Relaxed structures from a DFT study of randomly placed P atoms on Ta sites in Ta (Im-3m); 6.0 per 100 lattice sites

They can include metastable forms, forms that only their symmetry keeps from distorting, and reference structures, such as a clean host or a free molecule. Many lattices were held, and may come from another functional. Learned potentials proposed many of the starting structures, and made any amorphous part.

A periodic cell (12 P and 188 Ta atoms), relaxed in PBEsol with the lattice free:
200
Lattice="-3.2776 -6.532 -12.9866 3.3313 -12.9953 6.4452 -14.7075 -1.5592 4.8235" pbc="T T T"
Ta -4.963 -8.151 -11.338
Ta -3.265 -9.751 -9.829
Ta -6.601 -6.447 -9.75
Ta -3.289 -6.512 -9.726
Ta -6.678 -9.589 -9.585
Ta -1.647 -14.645 -8.333
Ta -1.632 -11.383 -8.257
Ta -4.911 -11.344 -8.172
Ta -4.964 -4.838 -8.159
Ta -8.189 -11.37 -8.107
Ta -14.68 -8.159 -8.109
Ta -11.414 -8.057 -8.102
Ta -4.91 -8.064 -8.071
Ta -8.223 -8.027 -8.044
Ta -3.204 -16.291 -6.628
Ta -13.053 -12.992 -6.568
Ta -6.509 -13.034 -6.641
Ta -3.23 -12.995 -6.611
Ta -16.368 -9.769 -6.565
Ta -9.838 -12.957 -6.513
Ta -3.248 -9.752 -6.536
Ta -6.52 -9.727 -6.455
Ta -3.267 -6.436 -6.489
Ta -9.787 -9.692 -6.448
Ta -12.968 -9.599 -6.385
Ta -13.02 -6.397 -6.443
Ta -9.828 -6.447 -6.44
Ta -6.533 -6.444 -6.439
P -5.119 -17.639 -5.294
Ta -4.903 -14.647 -5.093
Ta -1.506 -17.927 -4.976
Ta -8.147 -17.821 -5.011
Ta -1.644 -14.716 -4.989
Ta -14.713 -14.59 -5.024
Ta -8.172 -14.603 -4.983
Ta -11.419 -14.635 -4.918
Ta -1.62 -11.451 -4.894
Ta -8.145 -11.355 -4.876
Ta -4.862 -11.377 -4.934
Ta -14.671 -11.281 -4.941
Ta -14.693 -8.037 -4.856
Ta -4.888 -4.793 -4.882
Ta -1.643 -4.816 -4.854
Ta -11.422 -11.321 -4.847
Ta -8.139 -8.096 -4.78
Ta -4.869 -8.098 -4.847
Ta -1.628 -8.11 -4.845
Ta -11.377 -8.022 -4.759
Ta -8.168 -4.864 -4.808
P -11.295 -5.003 -4.666
Ta -3.422 -16.467 -3.527
Ta -6.437 -19.395 -3.355
Ta -6.499 -16.251 -3.391
Ta -6.47 -13.037 -3.362
Ta -9.741 -19.503 -3.298
Ta -13.082 -16.262 -3.348
Ta 0.031 -16.252 -3.31
Ta -9.767 -16.235 -3.32
Ta -3.244 -13.052 -3.343
Ta -13.113 -12.997 -3.344
Ta -9.791 -12.993 -3.313
Ta -16.333 -9.663 -3.297
Ta -3.228 -9.744 -3.282
Ta -16.372 -6.375 -3.268
Ta -3.325 -3.124 -3.317
Ta -13.073 -9.686 -3.244
Ta -9.777 -9.732 -3.165
Ta -6.481 -9.737 -3.228
Ta -6.467 -6.472 -3.179
Ta -3.198 -6.466 -3.212
Ta -13.081 -6.425 -3.228
Ta -6.537 -3.213 -3.245
Ta -0.092 -13.186 -3.137
Ta -9.745 -6.493 -3.099
P -1.964 -15 -2.059
Ta -14.663 -17.866 -1.76
Ta -8.11 -17.843 -1.757
Ta -4.863 -14.686 -1.763
P -1.92 -4.638 -1.826
Ta -11.393 -17.874 -1.709
Ta -14.722 -14.618 -1.748
Ta -11.448 -14.626 -1.699
Ta -8.145 -14.621 -1.701
Ta -14.73 -11.355 -1.688
Ta -11.494 -11.395 -1.7
Ta -8.088 -11.382 -1.692
Ta -4.801 -11.404 -1.69
Ta -1.578 -11.347 -1.657
Ta -11.453 -4.812 -1.689
Ta -4.895 -17.859 -1.579
Ta -1.561 -8.216 -1.594
Ta -14.723 -8.05 -1.617
Ta -4.745 -8.067 -1.608
Ta -8.09 -4.85 -1.613
Ta -14.702 -4.771 -1.643
Ta -4.795 -4.827 -1.613
Ta -1.664 -1.697 -1.62
Ta -11.359 -8.093 -1.52
Ta -8.183 -8.11 -1.45
Ta -0.059 -16.056 -0.172
Ta -3.089 -13.117 -0.194
P -9.84 -10.004 -0.223
P -9.854 -6.223 -0.197
Ta -13.004 -19.513 -0.095
Ta -13.059 -16.231 -0.061
Ta -3.221 -16.22 -0.056
Ta -9.794 -12.968 -0.113
Ta -6.472 -12.987 -0.107
P -0.092 -12.96 -0.059
Ta 0.155 -6.598 -0.098
Ta -9.723 -16.28 -0.05
Ta -6.546 -16.248 -0.034
Ta -13.1 -13.025 -0.042
Ta 0.094 -9.852 -0.024
Ta -3.183 -9.764 0.014
Ta -13.069 -9.736 -0.044
Ta -6.406 -9.711 -0.044
Ta -13.092 -6.466 -0.008
Ta -6.392 -6.46 0.014
Ta -9.778 -3.262 -0.026
Ta -6.514 -3.233 0.008
Ta -3.309 -3.184 -0.001
Ta -0.009 -0.123 -0.009
Ta -2.789 -6.271 0.147
Ta -0.409 -3.738 0.14
Ta -11.222 -8.11 1.448
Ta -11.423 -17.847 1.547
Ta -4.834 -14.599 1.523
Ta -8.091 -14.541 1.52
Ta 1.677 -14.522 1.507
Ta 1.598 -11.512 1.54
Ta -4.868 -11.359 1.542
Ta -11.414 -11.341 1.538
Ta -8.147 -11.283 1.491
Ta -8.228 -8.065 1.49
Ta -11.411 -4.87 1.533
Ta -11.392 -14.612 1.552
Ta -1.588 -14.538 1.603
Ta -14.652 -11.383 1.564
Ta -1.589 -11.388 1.579
Ta -14.683 -8.062 1.649
Ta -4.802 -8.062 1.575
Ta -8.181 -4.905 1.586
Ta -8.159 -1.582 1.611
Ta -4.965 -1.572 1.641
Ta -1.451 -8.349 1.73
Ta -14.705 -4.877 1.656
Ta -4.841 -4.837 1.672
P -2.077 -4.481 1.942
Ta -0.201 -6.03 2.652
Ta -9.706 -16.218 3.097
Ta -9.727 -12.953 3.051
Ta -12.981 -9.79 3.136
Ta -6.476 -16.221 3.153
Ta -12.903 -16.135 3.223
Ta -13.036 -13.087 3.244
Ta -6.499 -12.963 3.153
Ta -3.25 -12.939 3.171
P 0.167 -10.059 3.202
Ta -9.73 -9.743 3.186
Ta -6.519 -9.688 3.166
Ta -12.881 -6.496 3.156
Ta -3.204 -6.532 3.243
Ta -6.536 -6.446 3.186
Ta -9.757 -3.252 3.243
Ta 0.033 -12.939 3.251
Ta -3.423 -9.682 3.256
Ta -9.819 -6.46 3.315
Ta -6.548 -3.19 3.264
Ta -13.06 -3.464 3.39
Ta -1.312 -8.069 4.614
Ta -11.385 -8.263 4.743
Ta -8.088 -14.588 4.805
Ta -4.862 -14.601 4.805
Ta -1.626 -14.535 4.819
Ta -11.348 -11.459 4.839
Ta -8.173 -11.394 4.813
Ta -4.94 -11.396 4.792
Ta 1.737 -11.431 4.813
Ta -1.644 -11.285 4.791
Ta -8.121 -8.09 4.789
P -5.118 -7.951 4.834
Ta -11.116 -14.502 4.859
Ta -8.167 -4.795 4.876
P -11.105 -4.52 5.068
Ta -12.781 -6.243 6.084
Ta -3.311 -9.553 6.194
Ta -6.511 -12.985 6.445
Ta -3.244 -12.944 6.436
Ta -9.76 -9.714 6.438
Ta -6.543 -9.709 6.393
Ta -9.702 -16.236 6.457
Ta 0.003 -12.931 6.499
Ta -13.05 -9.783 6.456
P -9.521 -13.119 6.67
Ta -11.352 -14.657 8.045
Ta -11.351 -11.425 7.98
Ta -8.041 -14.721 8.131
Ta -8.122 -11.366 8.065
Ta -9.728 -13.048 9.646

A periodic cell (12 P and 188 Ta atoms), relaxed in PBEsol with the lattice free:
200
Lattice="-0.0462 -6.3949 -12.8983 -13.1409 -6.5471 3.2544 -6.5615 13.0337 -6.5939" pbc="T T T"
Ta -8.167 5.007 -17.919
Ta -13.074 3.625 -16.282
Ta -6.6 6.652 -16.295
Ta -9.758 0.154 -16.223
Ta -9.752 3.449 -16.17
Ta -6.561 3.429 -16.231
P -13.393 -0.181 -15.96
Ta -18.096 -1.522 -14.701
Ta -18.061 1.722 -14.721
Ta -14.73 1.718 -14.712
Ta -11.559 1.719 -14.748
Ta -14.916 -1.607 -14.563
Ta -8.245 -1.594 -14.596
Ta -4.954 -1.586 -14.591
Ta -11.519 -1.493 -14.639
Ta -4.952 1.744 -14.579
Ta -8.178 1.758 -14.569
Ta -11.47 5.026 -14.561
Ta -4.981 5.045 -14.605
Ta -8.209 5.085 -14.55
Ta -6.608 -3.417 -13.135
Ta -13.175 3.328 -13.054
Ta -16.493 -3.208 -12.955
Ta -13.195 -3.181 -12.956
Ta -9.904 -3.21 -12.995
Ta -6.605 0.043 -12.998
Ta -16.464 0.081 -13.046
Ta -13.188 0.079 -13.043
Ta -9.883 0.088 -13.027
Ta -3.336 0.063 -12.972
Ta -16.467 3.334 -13.025
Ta -9.884 3.365 -12.986
Ta -9.922 6.665 -12.981
Ta -3.366 -3.228 -12.93
Ta -6.593 3.406 -12.935
Ta -6.566 6.849 -12.808
Ta -5.007 -4.978 -11.472
Ta -18.139 1.693 -11.454
Ta -8.285 -4.853 -11.405
Ta -11.535 -4.84 -11.381
Ta -1.671 -4.809 -11.365
Ta -14.808 -1.577 -11.39
Ta -11.524 -1.552 -11.377
Ta -8.239 -1.635 -11.4
Ta -5.015 -1.636 -11.409
Ta -14.863 1.681 -11.402
Ta -11.544 1.709 -11.407
Ta -8.25 1.687 -11.381
Ta -14.889 4.909 -11.372
Ta -11.572 4.969 -11.359
Ta -8.284 5.038 -11.368
Ta -11.53 -8.155 -11.304
Ta -14.804 -8.095 -11.327
P -4.547 -8.098 -11.283
Ta -8.315 -7.98 -11.319
Ta -14.825 -4.834 -11.331
Ta -1.706 -1.534 -11.339
Ta -4.984 1.701 -11.345
Ta -4.943 4.989 -11.317
Ta -8.628 8.548 -11.194
Ta -6.213 9.403 -10.262
Ta -6.619 -3.279 -9.798
Ta -3.348 -3.215 -9.767
Ta -16.448 0 -9.785
Ta -13.17 0.062 -9.77
Ta -9.876 0.062 -9.762
Ta -3.344 0.069 -9.752
Ta -13.234 3.266 -9.794
Ta -9.877 3.316 -9.771
Ta -6.614 3.32 -9.753
Ta -6.631 6.592 -9.799
Ta -13.202 -9.722 -9.682
Ta -9.74 -9.726 -9.666
Ta -13.172 -6.481 -9.725
Ta -6.555 -6.459 -9.712
Ta -9.886 -6.443 -9.702
Ta -3.313 -6.394 -9.723
Ta -16.462 -3.193 -9.704
Ta -13.149 -3.209 -9.739
Ta -9.884 -3.188 -9.721
Ta -6.624 0.027 -9.747
Ta -16.726 3.191 -9.662
Ta -3.342 3.34 -9.682
Ta -13.269 6.512 -9.709
Ta -9.989 6.576 -9.67
Ta -15.016 4.805 -8.243
Ta -8.238 4.92 -8.155
P -5.133 4.949 -8.23
Ta -8.186 8.162 -8.233
Ta -11.513 -8.075 -8.067
Ta -14.809 -4.844 -8.104
Ta -11.497 -4.827 -8.095
Ta -8.236 -4.789 -8.071
Ta -5.004 -4.825 -8.097
Ta -14.763 -1.633 -8.102
Ta -11.479 -1.56 -8.111
Ta -8.217 -1.568 -8.071
Ta -5.012 -1.576 -8.118
Ta -1.713 -1.51 -8.138
Ta -14.847 1.61 -8.141
Ta -4.983 1.645 -8.111
Ta -11.539 1.714 -8.147
Ta -8.242 1.676 -8.112
Ta -11.553 4.93 -8.135
Ta -8.245 -8.028 -8.027
Ta -1.699 -4.777 -8.049
P -17.695 1.209 -7.936
Ta -11.74 7.983 -7.765
P -13.501 6.164 -6.841
Ta -9.744 9.798 -6.65
Ta -6.511 9.786 -6.717
Ta -3.387 -3.156 -6.59
Ta -13.246 3.362 -6.577
Ta -3.313 3.372 -6.578
Ta -6.526 6.498 -6.561
Ta -13.191 -9.69 -6.48
Ta -13.163 -6.457 -6.476
Ta -13.107 -3.244 -6.505
Ta -0.114 -3.115 -6.473
Ta -13.128 0.056 -6.515
Ta -9.86 0.114 -6.466
Ta -3.337 0.071 -6.49
Ta -16.498 3.203 -6.546
Ta -6.553 3.293 -6.512
Ta -9.903 3.381 -6.53
Ta -9.727 6.55 -6.499
Ta -9.877 -6.438 -6.408
Ta -6.642 -6.419 -6.409
Ta -9.808 -3.175 -6.405
Ta -6.598 -3.168 -6.366
Ta -16.32 -0.166 -6.353
Ta -6.578 0.038 -6.394
Ta -16.307 6.619 -6.415
Ta -18.083 4.842 -5.077
Ta -11.583 1.802 -4.993
Ta -11.734 5.311 -4.988
Ta -14.04 7.894 -4.981
Ta -4.904 8.143 -4.97
Ta -8.105 8.211 -4.957
Ta -14.806 -4.822 -4.877
Ta -11.439 -1.58 -4.924
Ta -1.664 -1.555 -4.914
Ta -18.015 1.517 -4.929
Ta -14.749 1.621 -4.889
Ta -4.909 1.671 -4.882
Ta -14.804 4.88 -4.907
Ta -8.18 4.915 -4.922
Ta -4.898 4.909 -4.902
Ta -11.229 8.297 -4.877
Ta -11.551 -8.068 -4.791
Ta -11.473 -4.792 -4.785
Ta -14.564 -1.653 -4.833
Ta -8.229 1.65 -4.827
Ta -8.23 -4.804 -4.736
Ta -5.041 -4.82 -4.734
Ta -4.828 -1.675 -4.694
Ta -8.251 -1.48 -4.619
P -10.121 0.221 -3.57
Ta -3.213 3.314 -3.36
Ta -9.925 3.394 -3.389
Ta -16.379 6.529 -3.429
Ta -13.195 -6.416 -3.258
Ta -16.4 -0.076 -3.308
Ta -3.252 0.042 -3.256
Ta -16.436 3.192 -3.332
Ta -6.589 3.202 -3.283
Ta -13.16 3.344 -3.319
Ta -6.519 6.505 -3.309
Ta -13.055 -3.206 -3.18
Ta -12.964 0 -3.235
Ta -9.932 -6.456 -3.149
Ta -9.919 -3.136 -3.084
Ta -6.556 -3.211 -3.041
Ta -6.353 0.126 -3.026
P -3.729 -3.556 -2.761
Ta -1.582 -1.806 -1.927
P -4.654 1.87 -1.887
Ta -8.504 1.391 -1.829
Ta -14.817 -4.833 -1.698
Ta -14.735 -1.638 -1.667
Ta -14.734 1.583 -1.686
Ta -1.692 1.579 -1.669
Ta -11.467 1.711 -1.721
Ta -8.152 -1.658 -1.591
Ta -11.487 -4.892 -1.527
Ta -8.194 -4.828 -1.475
Ta -4.878 -1.568 -1.482
Ta -11.703 -7.873 -1.382
P -11.593 -2.019 -1.247
P -6.853 0.073 -0.178
P -13.458 -6.386 -0.117
Ta -9.985 -0.169 -0.089
Ta -13.077 -0.081 -0.097
Ta -3.119 -0.053 -0.098
Ta -16.375 -0.039 -0.07
Ta -13.142 -3.472 0.116
Ta -9.767 -3.412 0.163
Ta -6.438 -3.012 0.199
P -11.384 -4.73 1.892
Ta -13.083 -6.545 3.102

A periodic cell (12 P and 188 Ta atoms), relaxed in PBEsol with the lattice free:
200
Lattice="-0.0448 -6.3691 -12.8742 -13.1784 -6.5898 3.2842 -6.5265 13.0343 -6.6074" pbc="T T T"
Ta -8.213 5.042 -17.917
P -11.086 4.782 -17.558
Ta -6.6 6.673 -16.316
Ta -13.085 3.528 -16.194
Ta -6.527 3.454 -16.219
Ta -9.658 3.377 -16.067
P -13.399 -0.182 -15.934
Ta -18.156 -1.522 -14.697
Ta -18.099 1.691 -14.701
Ta -14.744 1.69 -14.667
Ta -11.525 1.66 -14.67
Ta -8.208 -1.592 -14.579
Ta -11.513 -1.501 -14.61
Ta -4.924 -1.539 -14.608
Ta -4.925 1.782 -14.579
Ta -11.441 5.008 -14.593
Ta -4.964 5.078 -14.608
Ta -14.937 -1.605 -14.533
Ta -8.129 1.74 -14.522
Ta -8.162 5.102 -14.515
Ta -6.561 -3.406 -13.168
Ta -9.874 -3.256 -12.993
Ta -16.491 0.072 -13.031
Ta -13.185 0.064 -13.003
Ta -9.861 0.074 -12.988
Ta -6.583 0.064 -12.982
Ta -3.322 0.12 -12.968
Ta -16.462 3.321 -13.015
Ta -13.161 3.318 -13.034
Ta -9.905 6.661 -12.977
Ta -16.516 -3.205 -12.932
Ta -13.213 -3.17 -12.924
Ta -3.395 -3.148 -12.893
Ta -9.861 3.368 -12.945
Ta -6.568 3.426 -12.914
Ta -6.542 6.874 -12.793
Ta -8.247 -4.992 -11.544
Ta -11.537 -4.859 -11.383
Ta -1.749 -4.809 -11.37
Ta -8.235 -1.654 -11.403
Ta -14.817 -1.573 -11.363
Ta -11.502 -1.574 -11.354
Ta -5.013 -1.575 -11.372
Ta -18.149 1.674 -11.446
Ta -14.866 1.671 -11.382
Ta -11.533 1.697 -11.377
Ta -8.236 1.698 -11.352
Ta -14.882 4.913 -11.368
Ta -11.57 4.963 -11.351
Ta -11.584 -8.176 -11.26
Ta -14.844 -8.112 -11.264
Ta -8.37 -7.992 -11.307
Ta -14.849 -4.822 -11.294
Ta -5.038 -4.771 -11.294
Ta -1.694 -1.495 -11.332
Ta -4.966 1.732 -11.326
Ta -8.261 5.044 -11.344
Ta -4.909 5.009 -11.317
Ta -8.587 8.544 -11.189
Ta -6.205 9.429 -10.265
Ta -6.547 -6.506 -9.763
Ta -9.864 -3.241 -9.759
Ta -6.654 -3.249 -9.761
Ta -16.459 -0.01 -9.761
Ta -13.246 3.264 -9.778
Ta -9.876 3.31 -9.751
Ta -6.583 6.586 -9.787
Ta -13.194 -6.489 -9.693
Ta -9.912 -6.467 -9.727
Ta -3.318 -6.364 -9.666
Ta -16.473 -3.197 -9.673
Ta -13.136 -3.212 -9.724
Ta -3.334 -3.138 -9.712
Ta -9.867 0.048 -9.741
Ta -13.165 0.055 -9.746
Ta -6.615 0.057 -9.72
Ta -3.325 0.114 -9.734
Ta -6.585 3.34 -9.725
Ta -3.3 3.362 -9.684
Ta -13.281 6.509 -9.707
Ta -9.995 6.562 -9.663
Ta -13.254 -9.776 -9.639
Ta -9.781 -9.752 -9.635
Ta -16.744 3.183 -9.638
P -10.262 9.313 -9.351
Ta -15.04 4.807 -8.235
Ta -8.246 4.909 -8.151
P -5.044 4.92 -8.165
Ta -8.159 8.114 -8.211
Ta -11.53 -8.1 -8.058
Ta -14.812 -4.846 -8.086
Ta -11.486 -4.84 -8.1
Ta -8.245 -4.817 -8.083
Ta -5.028 -4.808 -8.076
Ta -14.759 -1.639 -8.081
Ta -11.467 -1.575 -8.097
Ta -8.213 -1.571 -8.063
Ta -5.001 -1.544 -8.069
Ta -1.698 -1.498 -8.139
Ta -14.856 1.605 -8.12
Ta -11.537 1.702 -8.122
Ta -8.232 1.673 -8.085
Ta -4.948 1.674 -8.089
Ta -11.567 4.913 -8.119
Ta -8.26 -8.041 -8.03
Ta -1.701 -4.756 -8.029
P -17.715 1.197 -7.897
Ta -11.757 7.935 -7.723
P -13.52 6.146 -6.827
Ta -6.526 9.795 -6.727
Ta -3.375 -3.148 -6.557
Ta -13.255 3.344 -6.561
Ta -3.232 3.35 -6.567
Ta -6.495 6.498 -6.583
Ta -9.769 9.75 -6.58
Ta -13.227 -9.719 -6.463
Ta -13.165 -6.472 -6.47
Ta -13.103 -3.258 -6.497
Ta -0.097 -3.095 -6.482
Ta -13.121 0.041 -6.492
Ta -3.277 0.078 -6.465
Ta -16.527 3.213 -6.543
Ta -6.542 3.285 -6.507
Ta -9.912 3.354 -6.51
Ta -9.724 6.516 -6.476
Ta -9.883 -6.437 -6.404
Ta -6.663 -6.435 -6.413
Ta -9.801 -3.169 -6.394
Ta -6.545 0.044 -6.367
Ta -9.853 0.09 -6.45
Ta -16.318 6.643 -6.404
Ta -6.613 -3.159 -6.346
Ta -16.322 -0.18 -6.333
Ta -18.154 4.85 -5.089
Ta -11.566 1.752 -4.952
Ta -4.852 4.918 -4.971
Ta -11.744 5.296 -4.99
Ta -14.048 7.879 -4.975
Ta -8.066 8.188 -4.951
Ta -4.878 8.162 -5.003
Ta -14.813 -4.848 -4.86
Ta -11.435 -1.599 -4.906
Ta -1.625 -1.544 -4.877
Ta -18.031 1.504 -4.922
Ta -14.751 1.61 -4.872
Ta -4.852 1.68 -4.889
Ta -14.827 4.866 -4.904
Ta -8.161 4.897 -4.935
Ta -11.554 -8.096 -4.795
Ta -11.451 -4.774 -4.786
Ta -5.074 -4.847 -4.755
Ta -14.565 -1.671 -4.815
Ta -8.225 1.61 -4.791
Ta -11.213 8.268 -4.812
Ta -8.258 -4.763 -4.692
Ta -4.808 -1.689 -4.693
Ta -8.219 -1.434 -4.555
P -10.134 0.131 -3.457
Ta -3.153 3.332 -3.414
Ta -9.898 3.376 -3.383
Ta -16.412 6.481 -3.419
Ta -13.177 -6.453 -3.325
Ta -16.391 -0.091 -3.3
Ta -16.467 3.182 -3.332
Ta -6.549 3.232 -3.337
Ta -13.174 3.336 -3.315
Ta -9.678 6.5 -3.317
Ta -6.476 6.498 -3.333
Ta -13.081 -3.283 -3.191
Ta -12.951 -0.048 -3.192
Ta -3.259 0.018 -3.233
Ta -9.949 -6.431 -3.134
Ta -6.603 -3.229 -3.043
Ta -9.917 -2.989 -2.955
Ta -6.254 0.203 -2.959
P -4.608 1.981 -1.957
Ta -1.801 -1.922 -1.871
Ta -8.456 1.372 -1.855
Ta -14.751 1.57 -1.681
Ta -11.497 1.754 -1.734
Ta -14.723 -4.982 -1.589
Ta -14.692 -1.687 -1.647
Ta -4.906 -1.739 -1.597
Ta -1.862 1.57 -1.611
Ta -11.487 -4.883 -1.523
Ta -11.788 -7.805 -1.359
Ta -8.217 -4.8 -1.431
Ta -7.991 -1.51 -1.398
P -11.822 -2.084 -1.244
Ta -10.174 -0.31 -0.336
Ta -16.382 -0.069 -0.068
P -6.337 0.033 -0.084
Ta -13.138 -0.083 -0.043
Ta -3.536 -0.087 0.001
Ta -13.183 -3.572 0.217
Ta -9.817 -3.385 0.16
P -13.561 -6.58 0.258
Ta -6.374 -2.991 0.3
P -11.393 -4.781 1.91
Ta -13.215 -6.597 3.057

A periodic cell (12 P and 188 Ta atoms), relaxed in PBEsol with the lattice free:
200
Lattice="0.0361 -6.4721 13.0136 -0.02 -13.0611 -6.5648 16.2394 0.0017 0.0461" pbc="T T T"
Ta 3.249 -13.005 -6.496
Ta 6.503 -13.035 -6.535
Ta 11.32 -11.365 -5.038
Ta 8.038 -11.334 -4.98
P 4.847 -11.47 -4.898
Ta 1.536 -11.356 -4.87
Ta 14.569 -11.374 -4.901
Ta 9.673 -13.025 -3.449
Ta 12.913 -13.04 -3.39
Ta 3.225 -13.004 -3.282
Ta 6.463 -13.032 -3.336
Ta 16.196 -13.009 -3.256
Ta 6.433 -9.791 -3.293
Ta 9.747 -9.77 -3.35
Ta 12.991 -9.762 -3.267
Ta 6.479 -6.537 -3.264
Ta 3.18 -9.789 -3.245
Ta 16.172 -9.734 -3.195
Ta 3.175 -6.525 -3.181
P 0.31 -6.657 -2.84
Ta 11.282 -14.74 -1.836
Ta 11.298 -11.46 -1.754
Ta 14.722 -4.958 -1.769
Ta 1.583 -14.676 -1.672
Ta 4.856 -14.668 -1.657
Ta 8.095 -14.696 -1.724
Ta 14.57 -14.702 -1.736
Ta 8.118 -11.45 -1.703
Ta 8.154 -8.167 -1.659
Ta 11.386 -8.147 -1.692
Ta 11.354 -4.854 -1.663
Ta 1.575 -11.386 -1.585
Ta 4.856 -11.43 -1.63
Ta 14.573 -11.414 -1.629
Ta 4.861 -8.184 -1.618
Ta 14.641 -8.129 -1.551
Ta 4.894 -4.894 -1.583
Ta 8.131 -4.945 -1.638
Ta 1.663 -4.84 -1.543
Ta 1.645 -8.247 -1.438
Ta 12.857 -13.15 -0.193
Ta 9.715 -13.106 -0.064
Ta 6.555 -9.838 -0.101
Ta 12.971 -6.46 -0.141
Ta 3.226 -16.288 -0.034
Ta 16.215 -16.276 -0.031
Ta 6.506 -13.057 -0.014
Ta 3.222 -13.036 -0.026
Ta 16.218 -13.01 -0.001
Ta 9.788 -9.838 -0.024
Ta 12.987 -9.805 -0.039
Ta 6.516 -6.597 0.008
Ta 9.754 -6.554 -0.028
Ta 0.046 -6.543 0.041
Ta 3.304 -6.529 0.042
Ta 0.009 -3.255 -0.003
Ta 6.522 -3.319 0.048
Ta 13.034 -3.274 -0.032
Ta 3.295 -9.827 0.068
Ta 3.286 -3.218 0.074
P 9.607 -3.578 0.191
Ta 16.048 -9.786 0.33
P 14.32 -11.711 1.264
P 14.389 -7.948 1.389
Ta 11.219 -1.629 1.418
Ta 11.273 -14.769 1.499
Ta 8.141 -1.605 1.521
Ta 8.117 -14.722 1.624
Ta 1.571 -14.598 1.609
Ta 4.84 -14.624 1.608
Ta 14.544 -14.633 1.552
Ta 11.425 -11.504 1.556
Ta 4.992 -8.255 1.623
Ta 11.464 -8.192 1.558
Ta 11.387 -4.937 1.577
Ta 14.61 -4.925 1.599
Ta 14.591 -1.613 1.622
Ta 1.67 -11.351 1.665
Ta 4.95 -11.383 1.691
Ta 8.161 -11.437 1.671
Ta 8.131 -8.305 1.664
Ta 1.792 -8.111 1.674
Ta 1.663 -4.953 1.696
Ta 8.055 -5.029 1.683
Ta 4.887 -4.926 1.675
Ta 1.617 -1.592 1.658
Ta 4.896 -1.63 1.658
Ta 13.367 -9.915 3.021
Ta 9.71 -3.297 3.134
Ta 6.438 -16.287 3.218
Ta 12.87 -16.161 3.228
Ta 16.207 -16.186 3.248
Ta 13.033 -13.019 3.166
Ta 16.035 -12.781 3.221
Ta 9.927 -9.871 3.212
P 3.532 -6.676 3.192
Ta 9.805 -6.621 3.216
Ta 13.045 -6.601 3.224
Ta 12.967 -3.286 3.159
Ta 3.236 -16.224 3.27
Ta 9.882 -13.215 3.317
Ta 6.514 -13.057 3.267
Ta 3.179 -12.974 3.297
Ta 0.133 -9.652 3.264
Ta 3.327 -9.732 3.333
Ta 6.464 -6.621 3.282
Ta 16.129 -6.587 3.262
Ta 6.47 -3.272 3.263
Ta 16.24 -3.301 3.271
Ta 3.248 -3.197 3.285
Ta 9.501 -16.613 3.351
P 6.371 -9.761 3.464
Ta 11.48 -17.969 4.72
Ta 14.608 -17.824 4.835
Ta 8.185 -11.436 4.801
Ta 11.546 -11.446 4.832
Ta 8.181 -8.239 4.821
Ta 11.479 -8.219 4.796
Ta 8.114 -4.947 4.833
Ta 11.377 -4.919 4.821
Ta 1.621 -17.835 4.876
Ta 4.897 -17.84 4.943
Ta 8.021 -14.667 4.873
Ta 4.766 -14.572 4.919
Ta 14.573 -14.557 4.858
Ta 1.526 -14.539 4.876
Ta 4.851 -11.393 4.941
Ta 1.56 -11.33 4.936
P 14.792 -11.162 4.884
Ta 14.695 -8.202 4.943
Ta 1.74 -8.014 4.881
Ta 1.663 -4.92 4.851
Ta 4.836 -4.915 4.887
Ta 14.618 -4.903 4.885
Ta 4.897 -8.126 4.992
P 11.743 -14.324 5.072
P 7.718 -17.494 5.155
Ta 9.492 -19.126 6.06
Ta 9.856 -16.143 6.321
Ta 12.977 -16.213 6.414
Ta 9.835 -13.052 6.435
Ta 9.862 -9.824 6.414
Ta 9.804 -6.571 6.443
Ta 9.718 -3.299 6.438
Ta 0.02 -19.469 6.472
Ta 16.228 -16.151 6.53
Ta 6.488 -12.98 6.514
Ta 6.542 -9.781 6.518
Ta 13.136 -9.837 6.475
Ta 0.052 -6.491 6.5
Ta 6.522 -6.537 6.525
Ta 13.032 -6.547 6.477
Ta 12.972 -3.276 6.467
Ta 6.483 -3.235 6.51
Ta 3.19 -16.223 6.569
Ta 3.103 -12.958 6.581
Ta 16.031 -12.907 6.599
Ta 13.238 -12.847 6.642
Ta 0.035 -9.766 6.577
Ta 3.215 -9.731 6.584
Ta 3.291 -6.46 6.647
Ta 6.319 -16.117 6.652
P 14.511 -14.879 8.028
Ta 8.129 -4.929 8.02
Ta 8.143 -14.589 8.097
Ta 11.488 -14.597 8.085
Ta 8.158 -11.397 8.092
Ta 11.467 -11.392 8.11
Ta 8.174 -8.166 8.108
Ta 11.452 -8.159 8.084
Ta 11.378 -4.887 8.093
Ta 14.637 -4.819 8.147
Ta 1.511 -14.545 8.201
Ta 4.774 -14.511 8.199
Ta 4.866 -11.341 8.171
Ta 1.692 -8.07 8.198
Ta 4.964 -8.106 8.228
Ta 14.66 -8.113 8.173
Ta 1.64 -4.793 8.176
Ta 4.93 -4.849 8.194
Ta 1.464 -11.418 8.285
P 14.681 -11.091 8.341
Ta 13.18 -13.039 9.606
Ta 9.835 -9.795 9.631
Ta 9.818 -13.012 9.706
Ta 9.805 -6.57 9.688
Ta 13.039 -6.483 9.723
Ta 6.573 -9.756 9.788
Ta 3.29 -9.707 9.829
Ta 13.017 -9.731 9.804
Ta 0.078 -9.578 9.821
Ta 0.036 -6.42 9.787
Ta 3.333 -6.419 9.873
Ta 6.77 -6.39 9.967
Ta 5.013 -8.076 11.438
Ta 11.341 -8.119 11.42
Ta 14.634 -8.057 11.429
Ta 8.37 -8.353 11.512
Ta 1.705 -8.033 11.466
Ta 12.988 -6.447 13.002
